Relaxed structures: F-43m GaAs(110) on P4/nmm SnO(001)

2 cells of GaAs(110) on 3 of SnO(001), with [1-10] along [100]; the film is strained by +0.8% and −5.0% in the plane and +0.7% along its normal. The learned potential PET-MAD placed the film on the substrate, for up to three pairs of terminations. DFT then relaxed up to 6 Å on each side of the interface, with the rest of the substrate held and the rest of the film rigid, and the same atoms of each slab alone.

The interface (24 As, 24 Ga, 30 O and 30 Sn atoms), relaxed in r2SCAN+rVV10:
108
Lattice="3.7972 0 0 0 11.3917 0 0 0 60.48" pbc="T T F"
Sn 3.792 1.901 7.033
Sn 3.792 5.698 7.033
Sn 3.792 9.496 7.033
O 3.792 0.003 8.195
O 1.893 1.902 8.195
O 3.792 3.801 8.195
O 1.893 5.699 8.195
O 3.792 7.598 8.195
O 1.893 9.496 8.195
Sn 1.894 0.003 9.347
Sn 1.894 3.8 9.347
Sn 1.894 7.598 9.347
Sn 0 1.899 11.938
Sn 0 5.696 11.938
Sn 0 9.493 11.938
O 0 0 13.09
O 1.899 1.899 13.09
O 0 3.797 13.09
O 1.899 5.696 13.09
O 0 7.594 13.09
O 1.899 9.493 13.09
Sn 1.899 0 14.242
Sn 1.899 3.797 14.242
Sn 1.899 7.594 14.242
Sn 0 1.899 16.709
Sn 0 5.696 16.709
Sn 0 9.493 16.709
O 0 0 17.861
O 1.899 1.899 17.861
O 0 3.797 17.861
O 1.899 5.696 17.861
O 0 7.594 17.861
O 1.899 9.493 17.861
Sn 1.899 0 19.012
Sn 1.899 3.797 19.012
Sn 1.899 7.594 19.012
Sn 0 1.899 21.48
Sn 0 5.696 21.48
Sn 0 9.493 21.48
O 0 0 22.632
O 1.899 1.899 22.632
O 0 3.797 22.632
O 1.899 5.696 22.632
O 0 7.594 22.632
O 1.899 9.493 22.632
Sn 1.899 0 23.783
Sn 1.899 3.797 23.783
Sn 1.899 7.594 23.783
Sn 0.004 9.437 26.133
Sn 0.005 5.653 26.54
Sn 0.004 1.95 26.567
O 1.903 9.575 27.149
O 0.005 7.637 27.37
O 0.003 11.358 27.485
O 1.903 5.67 27.721
O 1.903 1.872 27.76
O 0.004 3.765 27.841
Sn 1.902 11.185 28.525
Sn 1.904 7.71 28.667
Sn 1.903 3.769 28.919
As 0.004 6.529 30.918
As 0.004 1.369 31
Ga 1.902 11.32 31.287
Ga 1.903 5.145 31.395
Ga 0.005 7.99 32.907
As 1.903 9.502 32.937
Ga 0.004 2.312 33.204
As 1.902 3.751 33.309
As 0.003 0.877 35.138
As 0.002 6.735 35.052
Ga 1.902 10.8 35.06
Ga 1.901 5.269 35.173
Ga 0.002 2.33 37.115
As 1.901 3.799 37.115
Ga 0.002 8.026 37.115
As 1.901 9.495 37.115
As 0.002 0.951 39.126
Ga 1.901 5.178 39.126
As 0.002 6.647 39.126
Ga 1.901 10.874 39.126
Ga 0.002 2.33 41.138
As 1.901 3.799 41.138
Ga 0.002 8.026 41.138
As 1.901 9.495 41.138
As 0.002 0.951 43.149
Ga 1.901 5.178 43.149
As 0.002 6.647 43.149
Ga 1.901 10.874 43.149
Ga 0.002 2.33 45.161
As 1.901 3.799 45.161
Ga 0.002 8.026 45.161
As 1.901 9.495 45.161
As 0.002 0.951 47.172
Ga 1.901 5.178 47.172
As 0.002 6.647 47.172
Ga 1.901 10.874 47.172
Ga 0.005 2.348 49.16
As 1.903 3.827 49.202
Ga 0.005 8.044 49.16
As 1.903 9.523 49.202
As 0.007 0.944 51.163
As 0.007 6.639 51.163
Ga 1.907 5.16 51.289
Ga 1.907 10.856 51.289
Ga 0.001 2.743 52.756
Ga 0.001 8.439 52.756
As 1.9 3.986 53.462
As 1.9 9.681 53.462

The strained slab of F-43m GaAs(110) alone (24 As and 24 Ga atoms), relaxed in r2SCAN+rVV10:
48
Lattice="3.7972 0 0 0 11.3917 0 0 0 35.84" pbc="T T F"
As 3.795 1.139 6.598
As 3.796 6.835 6.598
Ga 1.898 5.597 7.312
Ga 1.896 11.293 7.312
Ga 0 2.308 8.772
Ga 0 8.004 8.772
As 1.899 3.791 8.896
As 1.898 9.487 8.896
As 3.797 0.978 10.855
Ga 1.898 5.193 10.904
As 3.797 6.673 10.855
Ga 1.898 10.889 10.904
Ga 3.796 2.332 12.892
As 1.898 3.801 12.892
Ga 3.796 8.028 12.892
As 1.898 9.497 12.892
As 3.796 0.953 14.903
Ga 1.897 5.18 14.903
As 3.796 6.649 14.903
Ga 1.897 10.876 14.903
Ga 3.796 2.332 16.915
As 1.898 3.801 16.915
Ga 3.796 8.028 16.915
As 1.898 9.497 16.915
As 3.796 0.953 18.926
Ga 1.897 5.18 18.926
As 3.796 6.649 18.926
Ga 1.897 10.876 18.926
Ga 3.796 2.332 20.937
As 1.898 3.801 20.937
Ga 3.796 8.028 20.937
As 1.898 9.497 20.937
As 3.796 0.953 22.949
Ga 1.897 5.18 22.949
As 3.796 6.649 22.949
Ga 1.897 10.876 22.949
Ga 0.002 2.35 24.937
Ga 0.002 8.046 24.937
As 1.9 3.829 24.979
As 1.9 9.525 24.979
As 0.004 0.946 26.94
As 0.004 6.641 26.94
Ga 1.904 5.162 27.066
Ga 1.904 10.858 27.066
Ga 3.794 2.745 28.533
Ga 3.794 8.441 28.533
As 1.896 3.988 29.238
As 1.896 9.683 29.238
